Relaxed surfaces of Ag (P63/mmc)

Miller indices refer to the conventional cell with roughly a = 2.9 Å, c = 9.5 Å. A slab's termination, or an adsorbate's site, needn't be the most stable one. Unless it was free, the lattice is the bulk crystal's, which may come from another functional.

A (0001) slab (Ag4), relaxed in r2SCAN with the first 2 atoms held:
4
Lattice="2.9002 0 0 -1.4501 2.5117 0 0 0 21.5279" pbc="T T F"
Ag 1.45 0.837 5.967
Ag 0 0 8.326
Ag 0 1.674 10.698
Ag 0 0 13.059

A (0001) slab with H2O added as an adsorbate (Ag28H2O), relaxed in r2SCAN with the first 14 atoms held:
31
Lattice="-1.4501 7.535 0 -7.2506 2.5117 0 0 0 21.5279" pbc="T T F"
Ag 0 0 5.965
Ag -4.35 2.512 5.965
Ag -1.45 2.512 5.965
Ag -5.8 5.023 5.965
Ag -2.9 5.023 5.965
Ag -7.251 7.535 5.965
Ag -4.35 7.535 5.965
Ag -2.9 1.674 8.326
Ag -7.251 4.186 8.326
Ag -4.35 4.186 8.326
Ag -1.45 4.186 8.326
Ag -5.8 6.698 8.326
Ag -2.9 6.698 8.326
Ag -7.251 9.209 8.326
Ag -7.243 2.511 10.696
Ag -4.356 2.511 10.702
Ag -1.449 2.507 10.676
Ag -5.8 5.012 10.696
Ag -2.902 5.019 10.678
Ag -7.249 7.534 10.678
Ag -4.351 7.532 10.67
Ag -1.461 0.835 13.03
Ag -2.888 3.342 13.042
Ag -1.456 5.849 13.038
Ag -7.254 5.863 13.032
Ag -4.341 5.863 13.036
Ag -5.798 8.352 13.042
Ag -5.792 3.338 13.081
H -6.961 3.206 15.733
O -6.045 3.504 15.676
H -6.104 4.465 15.738

A (0001) slab with NH3 added as an adsorbate (Ag28H3N), relaxed in r2SCAN with the first 14 atoms held:
32
Lattice="-1.4501 7.535 0 -7.2506 2.5117 0 0 0 21.5279" pbc="T T F"
Ag -1.45 0.837 5.967
Ag -5.8 3.349 5.967
Ag -2.9 3.349 5.967
Ag -7.251 5.861 5.967
Ag -4.35 5.861 5.967
Ag -1.45 5.861 5.967
Ag -5.8 8.372 5.967
Ag 0 0 8.326
Ag -4.35 2.512 8.326
Ag -1.45 2.512 8.326
Ag -5.8 5.023 8.326
Ag -2.9 5.023 8.326
Ag -7.251 7.535 8.326
Ag -4.35 7.535 8.326
Ag -2.911 1.682 10.708
Ag -7.248 4.183 10.674
Ag -4.352 4.175 10.708
Ag -1.455 4.186 10.674
Ag -5.8 6.703 10.675
Ag -2.901 6.699 10.663
Ag -7.241 9.216 10.708
Ag -0.022 0.01 13.039
Ag -1.432 2.511 13.038
Ag -5.809 5.041 13.039
Ag -2.882 5.04 13.037
Ag -7.262 7.522 13.039
Ag -4.348 7.513 13.038
Ag -4.351 2.514 13.11
N -4.349 2.509 15.523
H -5.092 1.913 15.867
H -3.468 2.162 15.881
H -4.496 3.444 15.883
